Relaxed point defects in SiC (P63mc)

Each is one defect in a periodic cell, named by the atoms that it adds and removes. Nearby atoms may have rearranged, and its site needn't be the most stable one. Unless it was free, the lattice is the bulk crystal's, which may come from another functional.

Mn in place of one Si atom (C48MnSi47, charge +3), relaxed in r2SCAN:
96
Lattice="0 0 10.0762 9.233 5.3307 0 0 10.6613 0" pbc="T T T"
Si 1.53 2.711 0.021
Si 0.003 5.342 0.008
Si 3.082 5.333 0.009
Si 6.126 5.305 0.021
Si 1.58 7.984 0.018
Si 4.627 7.994 0.009
Si 7.703 8.038 0.018
Si 3.112 10.628 0.021
Si 6.159 10.662 0.009
Si 4.611 13.321 0.011
Si 7.657 13.315 0.021
C 0.001 0.001 1.809
C 1.544 2.669 1.889
C 4.612 2.665 1.892
C 0 5.332 1.889
C 3.076 5.332 1.888
C 6.149 5.336 1.891
C 1.537 7.989 1.888
C 4.619 7.995 1.889
C 7.69 7.999 1.888
C 3.082 10.662 1.889
C 6.155 10.66 1.888
C 7.692 13.319 1.891
Si 0.001 1.831 2.518
Si 3.083 1.779 2.527
Si 4.609 4.438 2.532
Si 7.65 4.416 2.517
Si 1.54 4.453 2.529
Si 3.09 7.102 2.529
Si 6.151 7.113 2.527
Si 1.585 9.745 2.517
Si 4.627 9.769 2.529
Si 7.695 9.786 2.53
Si 6.145 12.434 2.531
Si 9.231 12.432 2.526
C 0.002 1.771 4.398
C 3.08 1.779 4.414
C 1.539 4.439 4.418
C 4.618 4.444 4.419
C 7.698 4.445 4.4
C 3.075 7.109 4.416
C 6.152 7.11 4.413
C 1.534 9.775 4.397
C 4.614 9.774 4.418
C 7.694 9.771 4.417
C 6.156 12.439 4.418
C 9.23 12.434 4.412
Si 1.546 2.664 5.032
Si 4.619 2.668 5.042
Si 0 5.324 5.041
Si 3.075 5.331 5.042
Si 6.151 5.339 5.033
Si 9.229 5.329 5.019
Si 1.531 7.987 5.03
Si 4.611 7.999 5.041
Si 7.685 7.994 5.031
Si 3.079 10.668 5.03
Si 6.153 10.661 5.041
Si 7.697 13.319 5.032
C 0.001 0 6.906
C 1.538 2.664 6.933
C 4.617 2.665 6.927
C 0.002 5.333 6.924
C 3.079 5.333 6.928
C 6.158 5.329 6.933
C 1.54 8 6.927
C 4.619 7.997 6.925
C 7.7 7.997 6.928
C 3.075 10.659 6.931
C 6.157 10.661 6.927
C 7.693 13.33 6.932
Si 7.7 6.219 7.514
Si 0.002 8.889 7.513
Si 1.535 11.546 7.51
Si 0.001 3.56 7.552
Si 3.083 3.556 7.552
Si 6.151 3.553 7.554
Si 1.539 6.217 7.55
Si 4.615 6.223 7.552
Si 3.082 8.88 7.551
Si 6.154 8.885 7.55
Si 7.696 11.545 7.551
Si 4.619 11.552 7.55
C 3.074 3.545 9.449
C 0 3.563 9.446
C 6.149 3.551 9.449
C 1.536 6.231 9.446
C 4.623 6.219 9.447
C 3.085 8.878 9.445
C 6.163 8.877 9.445
C 4.605 11.549 9.446
C 7.696 11.555 9.446
C 1.508 0.87 9.466
C 7.715 6.204 9.463
C 9.229 14.245 9.462
Mn 0.002 0.003 10.055

Mn in place of one Si atom (C48MnSi47, charge +1, atomic moments summing to 2 μB), relaxed in r2SCAN:
96
Lattice="0 0 10.0762 9.233 5.3307 0 0 10.6613 0" pbc="T T T"
C 1.549 2.671 1.881
C 4.609 2.662 1.887
C 0 5.341 1.885
C 3.071 5.326 1.886
C 6.146 5.325 1.887
C 1.538 8.001 1.886
C 4.618 7.993 1.887
C 7.676 8.008 1.88
C 0.002 10.641 1.881
C 3.087 10.655 1.885
C 6.159 10.659 1.886
C 7.693 13.329 1.887
Si 4.606 4.437 2.523
Si 7.668 4.438 2.533
Si 1.526 4.465 2.533
Si 3.077 7.108 2.525
Si 6.139 7.087 2.533
Mn 9.229 7.106 2.514
Si 1.566 9.768 2.533
Si 4.624 9.766 2.522
Si 7.704 9.798 2.533
Si 3.092 12.415 2.533
Si 6.155 12.437 2.525
Si 9.23 12.448 2.522
C -0.001 1.776 4.422
C 1.539 4.449 4.416
C 4.613 4.44 4.414
C 3.078 7.106 4.415
C 6.148 7.104 4.417
C 1.545 9.766 4.417
C 4.619 9.771 4.415
C 7.692 9.782 4.417
C 3.084 12.434 4.416
C 6.153 12.439 4.415
C 9.231 12.442 4.414
C 7.687 15.098 4.417
Si 1.564 2.679 5.031
Si 4.621 2.667 5.044
Si 0 5.339 5.044
Si 3.081 5.333 5.044
Si 6.148 5.326 5.044
Si 1.541 7.989 5.043
Si 4.612 7.997 5.044
Si 7.67 8.011 5.03
Si 0.001 10.632 5.03
Si 3.084 10.657 5.044
Si 6.152 10.666 5.043
Si 7.692 13.321 5.044
C 0.001 0.003 6.918
C 1.536 2.662 6.917
C 4.615 2.664 6.929
C -0.001 5.335 6.926
C 3.078 5.331 6.929
C 6.153 5.329 6.926
C 1.539 7.996 6.929
C 4.618 7.995 6.929
C 7.699 7.995 6.917
C 3.081 10.657 6.926
C 6.155 10.661 6.929
C 7.692 13.327 6.929
Si 0.002 3.56 7.544
Si 7.692 6.217 7.544
Si 1.545 11.547 7.544
Si 3.079 3.555 7.552
Si 6.153 3.553 7.558
Si 1.54 6.22 7.558
Si 4.617 6.218 7.559
Si 0 8.882 7.551
Si 3.08 8.882 7.558
Si 6.156 8.885 7.55
Si 4.618 11.549 7.558
Si 7.694 11.552 7.558
C 0.002 3.559 9.441
C 7.693 6.217 9.441
C 1.544 11.547 9.441
C 3.075 3.552 9.453
C 6.153 3.553 9.454
C 1.539 6.222 9.453
C 4.616 6.217 9.454
C 0 8.888 9.452
C 3.082 8.883 9.453
C 6.16 8.882 9.452
C 4.619 11.547 9.453
C 7.694 11.552 9.453
Si 0.001 0.009 10.045
Si 1.529 2.659 10.045
Si 7.703 7.991 10.045
Si -0.001 5.337 10.071
Si 3.074 5.331 10.073
Si 6.151 5.328 10.072
Si 1.541 7.999 10.073
Si 4.618 7.992 10.074
Si 3.083 10.657 10.072
Si 6.158 10.661 10.074
Si 4.614 13.322 10.074
Si 7.691 13.329 10.074

Mn in place of one Si atom (C48MnSi47, charge -1, atomic moments summing to 3.5 μB), relaxed in r2SCAN:
96
Lattice="0 0 10.0762 9.233 5.3307 0 0 10.6613 0" pbc="T T T"
Si 1.553 2.676 0.014
Si 4.621 2.67 0.002
Si 0.001 5.322 0.003
Si 3.085 5.333 0.002
Si 6.157 5.331 0.001
Si 1.535 7.993 0
Si 4.612 8.002 0.001
Si 3.069 10.667 0.004
Si 7.696 13.319 0.002
C 7.599 8.017 1.833
C 9.196 15.895 1.842
C 1.644 2.734 1.852
C 0.004 5.324 1.89
C 6.149 5.325 1.887
C 3.088 5.353 1.888
C 1.533 7.992 1.887
C 4.598 8.003 1.887
C 3.07 10.669 1.891
C 6.147 10.658 1.887
C 4.636 13.324 1.888
C 7.687 13.304 1.888
Si 3.079 1.798 2.517
Si 1.558 4.439 2.516
Si 4.614 4.442 2.515
Si 3.074 7.115 2.518
Si 6.144 7.105 2.513
Mn 9.228 7.105 2.508
Si 1.525 9.776 2.519
Si 4.605 9.774 2.516
Si 7.693 9.762 2.515
Si 6.157 12.429 2.518
Si 9.227 12.43 2.516
Si 7.685 15.09 2.516
C 3.081 1.781 4.416
C 1.545 4.443 4.416
C 4.617 4.442 4.412
C -0.001 7.103 4.413
C 3.076 7.11 4.412
C 6.154 7.108 4.411
C 1.534 9.774 4.415
C 4.612 9.774 4.413
C 7.694 9.766 4.413
C 6.157 12.434 4.412
C 7.694 15.099 4.413
C 0.009 1.776 4.537
Si 0.004 5.322 5.034
Si 3.079 5.331 5.035
Si 6.16 5.332 5.033
Si 1.538 7.998 5.033
Si 4.618 7.996 5.033
Si 7.708 7.983 5.047
Si 3.072 10.667 5.035
Si 6.157 10.657 5.032
Si 4.618 13.326 5.035
Si 7.695 13.326 5.034
Si 1.533 2.661 5.052
Si 9.23 5.344 5.05
C 1.556 2.675 6.947
C 0.002 5.327 6.924
C 3.083 5.335 6.922
C 6.157 5.33 6.922
C 1.54 7.991 6.922
C 4.612 7.998 6.921
C 7.684 8.002 6.941
C 0.001 10.646 6.944
C 3.076 10.663 6.925
C 6.153 10.663 6.92
C 4.624 13.328 6.922
C 7.695 13.32 6.922
Si 1.538 0.893 7.565
Si 0.005 3.55 7.563
Si 3.091 3.56 7.56
Si 1.542 6.216 7.555
Si 4.621 6.222 7.555
Si 7.697 6.219 7.556
Si 0.001 8.875 7.557
Si 3.075 8.887 7.555
Si 6.149 8.888 7.555
Si 7.695 11.545 7.555
Si 4.616 11.552 7.555
Si 6.161 14.215 7.555
C 3.099 3.566 9.439
C 4.622 6.226 9.449
C 7.691 6.217 9.444
C 0 8.867 9.439
C 6.14 8.894 9.436
C 7.694 11.542 9.45
C 6.164 14.215 9.45
C 1.536 0.893 9.456
C 0.002 3.551 9.453
C 1.541 6.215 9.451
C 3.072 8.889 9.45
C 4.614 11.554 9.451
Si 7.684 7.995 10.065
Si 6.15 10.659 10.075
Si 9.225 15.984 10.071

Mn in place of one Si atom (C48MnSi47, charge -3, atomic moments summing to 2.6 μB), loosely relaxed in r2SCAN:
96
Lattice="0 0 10.0762 9.233 5.3307 0 0 10.6613 0" pbc="T T T"
Si 1.554 2.677 0.009
Si 4.622 2.671 0.003
Si 0.006 5.321 0
Si 3.089 5.331 0.002
Si 6.167 5.334 0.003
Si 1.538 7.991 0.002
Si 4.617 8.005 0.003
Si 7.699 7.993 0.016
Si 3.07 10.667 -0.001
Si 6.151 10.66 0.001
Si 7.702 13.318 0.001
Si 9.229 15.977 0.01
C 1.655 2.757 1.828
C 9.206 15.857 1.827
C 0.001 5.331 1.886
C 6.155 5.33 1.889
C 3.098 5.355 1.887
C 1.55 7.984 1.89
C 4.607 8.003 1.888
C 7.615 8.034 1.852
C 3.075 10.662 1.883
C 6.144 10.668 1.888
C 4.629 13.321 1.891
C 7.687 13.297 1.886
Mn 0.041 1.772 2.527
Si 3.045 1.789 2.514
Si 1.555 4.439 2.505
Si 4.619 4.441 2.517
Si 0 7.103 2.515
Si 3.083 7.113 2.518
Si 6.171 7.114 2.519
Si 1.509 9.792 2.514
Si 4.607 9.774 2.513
Si 7.69 9.76 2.518
Si 6.154 12.432 2.519
Si 7.704 15.093 2.508
C 3.07 1.783 4.414
C 1.539 4.443 4.407
C 4.614 4.442 4.415
C 3.077 7.109 4.413
C 6.152 7.111 4.419
C 1.529 9.768 4.415
C 4.609 9.773 4.411
C 7.685 9.775 4.417
C 6.151 12.437 4.413
C 9.229 12.436 4.412
C 7.692 15.099 4.412
C 9.217 7.112 4.553
Si 1.515 2.659 5.048
Si 4.61 2.662 5.038
Si 0.002 5.323 5.036
Si 3.072 5.331 5.037
Si 6.162 5.334 5.039
Si 9.226 5.354 5.047
Si 1.538 7.996 5.036
Si 4.616 7.996 5.037
Si 3.065 10.668 5.034
Si 6.15 10.661 5.038
Si 7.69 13.329 5.034
Si 7.706 7.989 5.062
C 1.549 2.672 6.947
C 3.079 5.332 6.923
C 6.154 5.329 6.926
C 1.536 7.986 6.921
C 4.607 7.996 6.926
C 3.07 10.662 6.922
C 6.145 10.66 6.925
C 9.23 10.656 6.923
C 4.619 13.327 6.923
C 7.688 13.317 6.923
C 9.227 15.971 6.944
C 7.673 8.003 6.953
Si 1.538 6.213 7.546
Si 3.069 8.888 7.548
Si 7.693 11.541 7.549
Si 4.61 11.551 7.546
Si 1.532 0.887 7.558
Si 3.088 3.558 7.554
Si 6.158 3.555 7.551
Si 4.62 6.219 7.552
Si 7.696 6.219 7.556
Si 0.001 8.873 7.554
Si 6.146 8.889 7.562
Si 9.23 8.88 7.557
C 0.006 3.554 9.447
C 3.107 3.568 9.431
C 1.549 6.214 9.446
C 4.628 6.228 9.45
C 7.698 6.221 9.448
C 0.006 8.858 9.431
C 3.075 8.888 9.445
C 6.146 8.895 9.444
C 7.697 11.54 9.446
C 4.617 11.557 9.445
C 6.168 14.216 9.45
C 1.539 0.893 9.45

Mn in place of one Si atom (C48MnSi47, charge -2, atomic moments summing to 4.2 μB), relaxed in r2SCAN:
96
Lattice="0 0 10.0762 9.233 5.3307 0 0 10.6613 0" pbc="T T T"
Si 1.554 2.674 0.02
Si 4.622 2.673 0.005
Si -0.001 5.319 0.007
Si 3.088 5.33 0.005
Si 6.165 5.336 0.006
Si 1.534 7.987 0.005
Si 4.612 8.004 0.005
Si 7.679 8.005 0.019
Si 0 10.643 0.019
Si 3.068 10.666 0.007
Si 6.145 10.661 0.005
Si 7.699 13.318 0.005
C 1.675 2.744 1.836
C 7.556 8.074 1.834
C -0.001 10.502 1.835
C 3.096 5.35 1.889
C 6.162 5.334 1.889
C 1.546 7.967 1.89
C 4.588 8.003 1.889
C 3.07 10.664 1.89
C 6.133 10.681 1.89
C 9.232 10.653 1.89
C 4.643 13.333 1.889
C 7.686 13.298 1.889
Si 3.074 1.798 2.506
Si 1.555 4.428 2.506
Si 4.624 4.446 2.511
Si 3.076 7.107 2.513
Si 6.157 7.128 2.505
Mn 9.23 7.106 2.512
Si 1.517 9.762 2.505
Si 4.604 9.778 2.511
Si 7.674 9.759 2.505
Si 6.153 12.437 2.513
Si 9.231 12.425 2.511
Si 7.713 15.094 2.505
C 3.078 1.78 4.413
C 1.542 4.441 4.413
C 4.62 4.444 4.412
C 3.077 7.107 4.411
C 6.153 7.112 4.412
C 1.535 9.768 4.412
C 4.611 9.774 4.411
C 7.688 9.772 4.412
C 6.154 12.438 4.411
C 9.232 12.433 4.411
C 7.697 15.099 4.412
C -0.001 1.776 4.571
Si 0 0.019 5.049
Si 4.614 2.665 5.03
Si -0.001 5.32 5.029
Si 3.076 5.329 5.03
Si 6.165 5.336 5.028
Si 1.538 7.997 5.03
Si 4.618 7.995 5.029
Si 7.711 7.987 5.049
Si 3.068 10.666 5.029
Si 6.156 10.66 5.03
Si 7.694 13.328 5.029
Si 1.523 2.656 5.05
C 1.556 2.675 6.95
C 3.084 5.335 6.919
C 6.16 5.333 6.922
C 1.54 7.986 6.919
C 4.609 7.998 6.919
C 7.676 8.007 6.948
C 0.001 10.64 6.949
C 3.074 10.662 6.923
C 6.148 10.666 6.919
C 9.232 10.657 6.923
C 4.624 13.33 6.919
C 7.693 13.319 6.919
Si 1.535 0.891 7.569
Si 0.001 3.548 7.568
Si 3.09 3.56 7.56
Si 1.541 6.212 7.555
Si 4.622 6.223 7.555
Si 7.701 6.223 7.567
Si 0.001 8.871 7.559
Si 3.073 8.885 7.555
Si 6.145 8.891 7.559
Si 7.693 11.544 7.555
Si 4.612 11.554 7.555
Si 6.162 14.217 7.555
C 3.102 3.567 9.434
C 1.543 6.21 9.449
C 4.624 6.227 9.449
C 0.002 8.858 9.433
C 3.07 8.886 9.449
C 6.133 8.899 9.433
C 7.692 11.541 9.449
C 4.611 11.557 9.449
C 6.166 14.217 9.449
C 1.538 0.89 9.456
C 0.001 3.552 9.455
C 7.698 6.221 9.455

Mn in place of one Si atom (C48MnSi47, atomic moments summing to 2.8 μB), loosely relaxed in r2SCAN:
96
Lattice="0 0 10.0762 9.233 5.3307 0 0 10.6613 0" pbc="T T T"
Si 1.558 2.683 0.002
Si 3.079 5.341 0.003
Si 6.134 5.32 0.001
Si 1.545 7.998 0.004
Si 4.616 7.995 0
Si 7.701 8.002 0.004
Si 3.099 10.67 0.002
Si 6.162 10.655 0.003
Si 9.231 10.662 -0.001
Si 7.674 13.309 0.001
C 0.003 0.002 1.92
C 1.546 2.675 1.889
C 4.616 2.665 1.887
C 0.002 5.333 1.888
C 3.077 5.336 1.89
C 6.149 5.328 1.888
C 1.541 7.998 1.889
C 4.619 7.996 1.888
C 7.698 7.997 1.889
C 3.089 10.662 1.889
C 6.159 10.658 1.89
C 7.688 13.321 1.888
Si 0.008 1.79 2.514
Si 3.078 1.778 2.519
Si 1.54 4.448 2.521
Si 4.61 4.44 2.52
Si 7.683 4.435 2.511
Si 3.079 7.109 2.521
Si 6.155 7.105 2.517
Si 1.554 9.773 2.514
Si 4.621 9.772 2.521
Si 7.695 9.774 2.521
Si 6.15 12.434 2.52
Si 9.23 12.439 2.517
C 0.001 1.777 4.414
C 3.076 1.777 4.412
C 1.538 4.446 4.414
C 4.611 4.441 4.413
C 7.691 4.441 4.415
C 3.076 7.11 4.415
C 6.154 7.106 4.412
C 1.539 9.774 4.414
C 4.618 9.771 4.414
C 7.695 9.772 4.415
C 6.15 12.435 4.413
C 9.23 12.439 4.412
Si 0 0 5.037
Si 1.541 2.669 5.035
Si 4.614 2.664 5.039
Si -0.001 5.332 5.04
Si 3.076 5.333 5.038
Si 6.15 5.329 5.034
Si 1.537 7.997 5.036
Si 4.616 7.996 5.039
Si 7.694 7.995 5.036
Si 3.081 10.662 5.035
Si 6.156 10.659 5.038
Si 7.689 13.323 5.034
C 0.003 0.002 6.935
C 1.539 2.671 6.921
C 4.613 2.663 6.925
C 3.075 5.333 6.924
C 6.148 5.326 6.921
C 1.536 7.997 6.926
C 4.614 7.996 6.926
C 7.694 7.994 6.926
C 3.081 10.659 6.922
C 6.155 10.658 6.924
C 9.231 10.661 6.926
C 7.685 13.323 6.921
Si 7.684 6.214 7.547
Si 9.222 14.208 7.548
Si 1.554 0.898 7.56
Si 0.002 3.553 7.558
Si 3.078 3.559 7.559
Si 6.15 3.551 7.556
Si 1.537 6.22 7.556
Si 4.612 6.22 7.558
Si 3.077 8.887 7.558
Si 6.155 8.882 7.556
Si 4.62 11.548 7.558
Si 7.692 11.545 7.558
C 1.641 0.952 9.438
C 7.619 6.228 9.434
C 9.2 14.14 9.434
C 0.008 3.554 9.453
C 3.088 3.576 9.451
C 1.537 6.221 9.451
C 4.605 6.225 9.451
C 3.08 8.891 9.453
C 6.155 8.881 9.45
C 4.637 11.547 9.451
C 7.691 11.534 9.451
C 6.148 14.21 9.45
Mn 0.02 10.67 10.034
Si 4.614 2.664 10.074
